Relaxed structures: amorphous In59Zn27Ga14 oxide

A learned potential made each cell by melting and quenching, and DFT then relaxed it at 0 K.

A cell of the glass, with its volume free (Ga6In24O56Zn11), relaxed in r2SCAN+rVV10:
97
Lattice="10.7202 0 0 0 10.7202 0 0 0 10.7202" pbc="T T T"
O 9.856 0.581 0.018
O 8.291 3.238 0.209
In 0.33 7.41 0.153
O 7.184 8.427 0.169
Ga 0.863 0.051 0.27
O 7.203 0.417 0.282
O 1.603 5.761 0.72
In 5.55 9.744 0.697
In 6.482 4.388 0.83
O 9.576 8.74 1.047
O 4.472 5.146 1.232
O 9.471 6.032 1.152
Zn 9.238 1.912 1.325
O 2.768 2.768 1.419
O 0.1 3.071 1.611
Ga 8.13 7.389 1.583
O 5.396 2.673 1.723
O 1.132 0.002 2.178
O 6.851 6.121 2.173
Ga 4.003 3.661 2.547
O 3.368 7.809 2.488
Zn 1.966 6.504 2.558
In 6.784 1.504 2.75
O 8.134 3.419 2.704
In 9.945 4.66 2.72
O 5.688 10.41 2.662
O 8.826 0.702 2.895
In 1.429 1.92 2.885
In 5.019 6.697 2.911
Zn 2.27 9.26 3.099
In 9.915 9.531 3.119
O 0.641 8.011 3.299
O 8.195 8.248 3.32
O 1.05 5.282 3.704
O 4.154 5.011 3.797
Zn 6.829 9.521 3.908
O 3.045 2.627 4.095
O 0.247 2.7 4.41
O 9.049 5.666 4.41
O 6.062 2.534 4.479
Zn 9.58 1.348 4.634
In 7.698 3.988 4.62
O 5.687 7.953 4.631
O 2.793 10.136 4.74
In 0.141 6.774 5.095
O 10.44 10.336 5.126
In 1.723 3.977 5.254
In 7.595 7.112 5.335
Zn 4.876 4.185 5.352
O 7.524 10.443 5.425
Zn 3.312 1.249 5.458
O 6.526 5.273 5.711
O 8.518 2.494 5.796
In 4.415 9.203 5.782
O 1.851 7.59 6.024
Zn 1.304 9.476 5.973
O 9.394 7.95 6.124
In 6.486 1.435 6.267
O 4.721 0.408 6.368
O 0.252 4.945 6.512
O 3.178 4.88 6.462
In 9.054 10.359 6.934
O 2.366 2.335 7.011
O 5.26 3.204 7.068
In 9.899 3.239 7.222
Zn 3.259 6.74 7.197
O 10.409 1.269 7.545
O 7.223 7.028 7.538
O 4.423 8.36 7.66
O 1.954 10.139 7.716
Ga 3.585 3.611 7.79
O 7.496 0.762 7.928
In 6.451 4.84 7.923
Zn 9.008 7.607 8.018
Ga 1.419 1.116 8.115
Zn 0.845 5.739 8.187
O 8.205 3.813 8.252
O 4.698 5.794 8.523
O 9.093 9.362 8.781
O 2.182 6.906 8.934
O 0.123 4.022 9.105
O 10.09 6.617 9.195
In 6.024 7.488 9.156
In 3.079 9.122 9.178
In 7.44 1.972 9.506
O 3.093 3.789 9.553
O 5.732 3.114 9.783
In 9.05 4.94 9.936
O 1.713 1.412 9.966
O 7.062 5.704 9.964
O 4.163 0.041 10.271
In 3.496 5.949 10.307
O 4.473 8.014 10.475
Ga 8.596 9.873 10.502
In 4.13 2.072 10.593
O 1.502 9.111 10.593
In 1.319 3.54 10.701

A cell of the glass, with its volume free (Ga6In26O60Zn12), relaxed in r2SCAN+rVV10:
104
Lattice="11.0139 0 0 0 11.0139 0 0 0 11.0139" pbc="T T T"
In 7.289 6.12 -0.001
O 7.925 9.792 0.011
In 9.851 8.712 0.374
O 4.647 2.414 0.644
Ga 10.303 2.411 0.651
O 2.09 5.705 0.76
O 3.405 8.238 0.782
O 8.455 1.437 0.881
Zn 7.794 3.29 0.97
O 0.822 9.35 1.024
O 5.372 5.668 1.053
O 2.675 0.55 1.194
O 10.636 6.893 1.295
O 9.784 4.109 1.406
O 5.7 10.456 1.462
Ga 7.772 10.833 1.599
Ga 4.477 0.883 1.704
Zn 4.919 3.913 1.786
In 1.634 7.432 1.837
O 7.906 6.633 1.914
O 0.096 1.628 2.1
O 9.274 9.749 2.102
In 4.402 8.94 2.484
In 1.051 10.903 2.545
O 6.8 3.748 2.562
In 9.622 5.81 2.861
In 6.32 5.872 3.11
O 7.487 0.381 3.349
O 4.497 1.738 3.384
O 4.013 4.662 3.439
O 2.369 9.519 3.428
Zn 11.011 2.906 3.548
O 4.935 7.3 3.565
Zn 7.304 2.255 3.66
O 1.725 6.785 3.772
Ga 9.37 9.229 3.806
Ga 3.334 3.091 4.048
O 4.933 10.082 4.115
O 10.034 7.531 4.237
O 9.296 2.202 4.38
O 1.685 2.346 4.421
O 10.539 4.606 4.404
O 10.852 10.259 4.365
O 7.912 5.589 4.516
Ga 6.654 10.267 4.517
O 7.813 8.878 4.742
In 3.494 6.366 4.885
In 0.947 8.34 4.945
Zn 3.374 9.894 5.185
Zn 5.022 1.395 5.338
O 6.691 2.876 5.435
In 8.703 3.9 5.555
In 9.908 0.804 5.73
O 3.921 3.092 5.849
In 8.623 7.082 5.817
O 2.864 8.257 5.965
O 6.558 0.22 6.089
Zn 0.433 4.971 6.136
O 5.181 6.11 6.142
O 3.508 0.415 6.265
Zn 5.48 4.248 6.269
In 2.178 2.034 6.549
O 2.166 5.707 6.49
O 0.147 8.066 6.902
O 9.3 10.233 6.85
O 0.518 0.748 6.996
O 9.554 5.441 6.977
O 9.007 2.525 7.194
In 6.99 1.868 7.457
O 0.981 3.512 7.467
O 7.581 7.662 7.46
In 7.42 9.751 7.453
O 6.691 4.157 7.838
In 2.041 7.541 7.82
In 5.534 7.212 7.883
O 5.397 9.364 8.058
In 10.97 9.91 8.167
In 4.015 0.095 8.259
O 5.103 1.922 8.276
Zn 2.355 4.774 8.298
Zn 10.15 6.824 8.47
O 2.014 9.485 8.742
In 0.217 2.026 8.795
In 8.569 4.189 8.768
O 3.705 6.794 8.789
O 7.307 0.274 8.885
O 2.36 1.445 8.879
O 0.914 6.045 9.057
Zn 5.437 3.516 9.377
O 9.99 8.501 9.386
O 3.631 4.23 9.694
O 10.684 0.238 9.831
O 9.511 2.662 9.874
Zn 8.778 0.586 10.028
O 9.212 5.783 9.964
O 6.076 7.463 10.019
In 6.017 9.601 10.233
O 4.269 10.671 10.249
O 7.039 4.081 10.42
In 2.836 2.45 10.627
O 0.864 3.141 10.734
In 2.392 9.913 10.745
In 3.847 6.242 10.776
In 0.188 5.26 10.921

A cell of the glass, with its volume free (Ga6In24O56Zn11), relaxed in r2SCAN+rVV10:
97
Lattice="10.748 0 0 0 10.748 0 0 0 10.748" pbc="T T T"
In 10.421 0.685 0.017
O 3.171 8.011 0.283
Ga 8.86 3.767 0.364
O 8.245 5.599 0.531
O 6.091 8.096 0.562
In 5.919 2 0.818
O 8.927 1.989 0.777
Ga 1.244 4.844 0.905
In 8.053 8.868 0.875
In 0.972 8.099 0.995
In 6.243 5.102 1.332
O 2.091 3.061 1.621
O 10.362 4.278 1.563
O 4.827 3.57 1.68
Zn 4.364 7.701 1.767
O 9.707 7.913 1.901
O 0.095 0.647 2.142
O 2.353 5.729 2.109
In 9.215 5.943 2.643
In 8.796 1.129 2.671
O 6.728 1.68 2.72
Zn 0.538 2.662 2.724
O 5.229 6.289 2.703
O 7.904 9.948 2.706
O 7.68 4.502 2.769
O 1.667 8.496 2.917
O 4.757 9.131 3.136
In 3.612 4.19 3.246
Zn 0.617 10.056 3.371
In 6.005 0.066 3.796
O 9.621 2.575 3.901
In 1.75 6.618 3.944
O 10.672 5.663 4.155
O 8.113 7.09 4.187
Ga 8.477 8.869 4.17
O 1.844 3.215 4.263
In 7.402 3.308 4.373
In 5.771 7.421 4.351
Zn 3.431 9.691 4.454
O 5.269 3.5 4.788
O 3.51 5.76 4.765
O 9.827 9.921 4.838
O 1.768 10.519 4.903
O 4.344 0.767 4.97
O 6.797 9.266 5.012
O 7.387 1.37 5.317
In 10.59 3.916 5.319
In 2.292 1.66 5.546
O 1.622 7.652 5.779
O 4.286 8.599 5.888
O 8.508 4.273 5.999
Zn 0.635 9.29 5.977
O 6.234 6.498 6.126
Zn 5.573 1.902 6.153
In 4.858 4.924 6.264
In 9.172 0.747 6.429
O 0.17 2.068 6.441
Zn 8.173 6.257 6.367
Ga 3.237 7.489 6.868
In 5.981 9.423 6.943
O 0.751 4.731 7.045
Zn 0.723 6.59 7.194
O 2.851 2.262 7.441
O 5.78 3.46 7.549
O 9.695 7.203 7.511
O 7.939 9.945 7.484
O 0.135 10.179 7.582
O 5.542 0.62 7.711
O 3.706 5.892 7.681
In 7.917 3.61 8.016
O 8.563 1.711 8.211
In 0.811 3.102 8.277
O 2.052 7.771 8.332
O 7.667 5.626 8.357
Ga 3.966 1.216 8.461
O 5.276 8.324 8.553
In 9.449 9.09 8.631
Zn 1.639 9.663 8.794
Zn 7.302 0.512 9.083
Zn 5.244 3.945 9.338
O 3.248 10.496 9.256
O 9.755 3.979 9.385
In 9.546 6.081 9.475
In 6.484 6.912 9.451
In 2.977 6.319 9.659
O 1.181 1.761 9.84
O 8.393 7.791 9.838
O 4.25 2.315 9.978
O 2.142 4.349 9.97
O 4.996 5.624 10.255
In 4.687 9.402 10.261
O 0.436 9.483 10.311
O 8.695 10.366 10.256
O 6.935 3.439 10.411
O 6.038 0.192 10.62
O 0.685 6.393 10.552
Ga 2.597 2.654 10.696

A cell of the glass, with its volume free (Ga6In26O60Zn12), relaxed in r2SCAN+rVV10:
104
Lattice="11.0048 0 0 0 11.0048 0 0 0 11.0048" pbc="T T T"
O 4.969 10.433 0.23
O 8.316 3.19 0.347
O 5.921 2.123 0.451
In 3.884 5.368 0.563
O 10.918 2.605 0.716
O 2.92 3.45 0.675
Zn 6.7 0.282 0.811
In 3.891 1.57 0.836
Zn 0.72 6.79 0.842
Ga 6.54 3.871 1.018
In 8.15 7.073 0.961
In 5.047 8.477 0.984
In 1.141 9.787 1.234
O 10.041 7.672 1.375
O 10.561 0.091 1.523
O 2.387 0.371 1.711
O 3.861 7.011 1.832
O 0.183 5.123 1.914
O 7.751 5.14 1.949
Zn 0.887 1.643 2.123
In 9.502 3.81 2.068
O 5.169 4.506 2.219
O 6.76 7.676 2.53
O 7.226 10.599 2.516
Zn 9.079 10.988 2.815
O 4.466 1.863 2.899
O 1.346 8.468 2.85
O 4.598 9.385 3.01
O 9.068 1.963 3.151
Zn 10.421 7.787 3.212
O 1.449 2.876 3.477
In 6.183 5.857 3.52
Ga 6.442 9.25 3.519
In 3.706 0.134 3.611
In 3.808 3.667 3.729
In 3.213 7.595 3.7
In 0.783 4.853 4.003
O 9.801 9.543 3.978
O 2.744 5.493 4.083
O 9.658 4.273 4.347
O 1.856 0.108 4.546
Zn 0.719 9.61 4.483
O 10.856 6.698 4.816
O 5.041 7.258 4.763
Ga 8.968 2.568 4.882
O 5.298 4.494 5.089
O 7.523 5.924 5.096
O 7.059 9.246 5.23
In 1.341 1.966 5.368
O 2.305 8.421 5.432
Ga 9.287 5.896 5.509
O 3.349 2.635 5.605
O 4.504 10.969 5.606
O 7.394 2.439 5.949
In 8.99 9.39 5.938
O 10.275 1.813 6.002
Zn 4.342 6.078 6.096
Zn 6.651 7.61 6.134
O 1.013 4.037 6.151
In 5.211 1.79 6.272
Zn 0.847 7.583 6.387
O 0.068 9.599 6.462
In 2.783 10.15 6.504
In 6.836 4.454 6.693
O 8.93 7.465 6.712
O 9.18 4.9 7.104
O 1.699 0.842 7.22
In 2.84 3.989 7.29
O 3.011 6.048 7.45
O 6.045 6.273 7.406
In 10.658 0.331 7.61
O 4.86 3.505 7.614
O 8.638 10.643 7.63
In 10.683 3.556 7.703
Zn 7.885 1.515 7.876
O 5.971 0.995 8.143
O 0.621 7.401 8.274
O 6.383 9.009 8.443
O 3.219 9.355 8.375
O 7.391 3.419 8.587
In 9.629 6.657 8.552
O 9.717 1.974 8.724
O 1.555 3.177 8.807
Zn 1.992 1.231 9.13
In 2.607 7.345 9.119
In 4.885 10.409 9.109
Ga 7.947 9.642 9.233
In 6.193 6.949 9.336
In 5.492 2.751 9.428
Zn 0.201 9.067 9.435
O 10.329 4.727 9.548
O 9.377 8.527 9.519
O 0.441 0.025 9.657
O 3.783 1.308 9.705
Ga 8.529 4.19 9.815
O 8.07 6.021 9.934
O 4.364 7.226 10.237
O 8.037 0.104 10.392
O 5.642 4.68 10.519
O 1.981 5.854 10.628
In 9.827 1.114 10.723
In 1.085 4.004 10.755
O 1.448 8.421 10.785
O 6.873 8.275 10.906

A cell of the glass, with its volume free (Ga6In26O60Zn12), relaxed in r2SCAN+rVV10:
104
Lattice="10.9436 0 0 0 10.9436 0 0 0 10.9436" pbc="T T T"
O 4.93 5.13 0.156
O 2.452 7.827 0.154
In 0.425 2.542 0.253
O 9.999 0.914 0.353
In 6.926 5.354 0.892
O 0.383 6.462 0.939
In 3.477 3.653 1.112
O 10.515 9.224 1.077
Zn 9.665 7.465 1.216
O 7.406 9.814 1.201
O 2.135 1.761 1.385
In 3.571 0.296 1.494
Zn 6.531 1.977 1.549
O 10.237 3.689 1.639
O 7.949 6.922 1.687
O 5.116 7.491 1.708
Ga 6.767 8.299 1.952
In 9.292 10.829 1.984
O 7.205 3.772 2.115
In 1.315 8.243 2.066
O 2.947 9.544 2.548
O 5.195 0.945 2.584
O 1.982 4.06 2.612
In 0.288 5.239 2.651
O 7.886 1.251 2.856
O 4.579 3.823 3.022
O 10.611 7.213 3.053
Zn 1.371 2.253 3.234
In 9.116 2.935 3.192
O 10.598 1.326 3.437
O 2.438 6.837 3.508
In 4.228 7.953 3.569
Zn 3.175 4.985 3.839
O 6.299 8.744 3.794
O 8.905 9.845 3.799
Zn 6.307 4.467 3.892
In 6.996 10.809 4.153
In 4.573 2.05 4.311
O 2.645 1.226 4.372
O 0.764 9.391 4.414
Zn 2.501 10.282 4.408
O 10.787 4.26 4.484
In 9.781 8.116 4.638
O 7.99 3.79 4.718
O 5.351 6.152 4.696
O 8.219 6.72 4.707
In 10.317 0.089 5.114
Ga 6.636 7.432 5.195
Zn 1.704 7.735 5.299
O 5.488 0.429 5.422
O 2.844 3.709 5.431
O 3.627 8.976 5.362
O 5.627 3.314 5.639
In 9.274 5.176 5.7
O 8.284 0.729 5.842
Zn 1.217 4.875 5.926
O 10.92 6.643 5.899
Zn 2.505 1.936 6.309
O 2.824 6.241 6.281
O 9.725 9.327 6.403
O 0.688 0.965 6.541
In 7.428 2.563 6.455
In 4.405 4.818 6.49
O 6.59 8.454 6.734
In 4.81 9.984 6.947
O 9.238 3.572 7.132
O 1.427 8.459 7.277
O 3.287 0.515 7.509
O 8.678 6.358 7.499
In 8.123 10.179 7.458
Zn 1.576 10.406 7.539
O 0.862 4.12 7.674
In 10.39 7.749 7.74
Ga 2.86 7.333 7.754
In 10.757 2.255 7.955
O 5.542 5.663 8.005
O 3.806 3.448 8.133
O 6.312 10.655 8.323
O 7.016 2.714 8.505
In 6.989 7.11 8.499
O 3.973 8.592 8.478
O 9.298 0.703 8.594
Ga 2.215 3.967 8.923
In 9.364 4.922 8.914
O 8.944 8.839 9.021
O 2.822 6.074 9.135
Zn 3.492 1.399 9.309
O 1.54 2.13 9.347
In 5.543 3.933 9.336
O 10.845 6.387 9.254
O 1.155 10.202 9.406
Ga 8.276 1.901 9.661
O 9.755 3.096 9.792
O 7.526 5.301 9.878
Zn 2.774 9.399 9.893
In 10.204 10.17 10.076
O 6.185 8.058 10.161
Ga 1.378 6.261 10.38
In 6.274 10.235 10.356
In 4.386 7.112 10.607
O 4.156 10.614 10.564
O 4.502 2.485 10.654
O 1.82 4.367 10.743
O 7.135 1.187 10.857

A cell of the glass, with its volume free (Ga6In24O56Zn11), relaxed in r2SCAN+rVV10:
97
Lattice="10.7979 0 0 0 10.7979 0 0 0 10.7979" pbc="T T T"
O 0.78 3.604 0.031
O 1.567 6.519 0.105
O 4.601 6.822 0.054
In 10.704 1.503 0.239
O 4.155 3.959 0.165
O 9.549 10.511 0.253
O 6.863 5.116 0.444
O 6.668 2.449 0.645
O 3.528 1.577 0.938
In 8.503 3.902 0.929
Zn 1.406 4.987 1.167
Ga 0.032 9.519 1.19
O 6.922 10.146 1.322
Ga 7.473 1.072 1.62
O 10.003 7.932 1.581
O 9.117 1.988 1.839
In 5.718 6.286 1.771
In 2.789 0.052 2.034
O 0.656 0.333 2.037
In 4.914 2.866 2.018
O 3.089 8.863 1.954
O 9.216 4.955 2.556
O 7.357 7.117 2.899
O 6.252 1.513 3.025
O 5.969 4.484 3.013
O 1.345 5.403 2.975
In 7.577 9.134 2.985
O 4.199 6.549 3.155
In 10.401 6.58 3.219
Zn 2.589 7.446 3.221
Zn 10.203 1.151 3.442
O 3.493 3.318 3.56
O 0.895 8.138 3.825
O 8.627 10.767 3.878
O 3.268 0.376 3.974
In 7.709 5.245 3.977
O 5.977 9.194 4.349
In 1.657 3.849 4.393
O 10.734 2.733 4.452
In 4.461 5.088 4.565
In 7.127 1.451 4.838
Ga 4.421 10.031 4.804
Zn 3.814 1.982 5.027
O 9.61 5.792 5.112
O 7.83 3.475 5.319
Ga 1.363 9.046 5.36
O 2.546 5.402 5.534
O 6.238 6.018 5.484
O 3.222 8.799 5.537
O 0.367 10.612 5.515
O 5.2 0.757 5.72
Zn 9.289 10.172 5.894
O 4.852 3.597 6.046
In 9.819 3.844 5.97
In 6.533 8.002 5.973
O 8.539 8.406 6.066
O 2.24 2.474 6.195
O 7.885 0.598 6.545
O 0.746 7.857 6.725
In 6.574 4.397 6.915
In 9.642 6.902 7.003
In 0.99 1.103 7.181
O 5.563 9.166 7.35
In 1.954 6.067 7.376
Zn 3.536 3.21 7.463
O 10.289 2.607 7.557
O 8.056 5.709 7.648
Zn 3.71 8.887 7.585
In 5.882 0.469 7.67
O 0.062 5.134 7.688
O 2.313 10.334 7.76
O 6.94 2.655 8.068
O 10.048 10.552 8.142
In 8.663 1.481 8.342
O 2.743 7.567 8.602
In 0.848 9.048 8.563
O 4.381 1.77 8.655
O 2.839 4.601 8.657
O 5.629 5.044 8.771
O 9.957 7.82 9.023
Ga 10.453 4.064 9.235
O 7.172 0.136 9.294
Zn 3.104 0.398 9.491
O 1.463 1.474 9.499
In 8.674 9.444 9.497
In 7.434 6.158 9.573
In 5.753 3.046 9.73
Ga 4.072 5.454 9.765
O 9.272 2.699 9.966
O 7.197 8.122 10.039
O 4.18 9.72 9.978
O 9.417 5.307 10.257
Zn 2.599 2.853 10.414
Zn 5.966 9.58 10.498
O 1.277 9.428 10.595
Zn 10.471 6.877 10.711
In 2.972 8.131 10.796
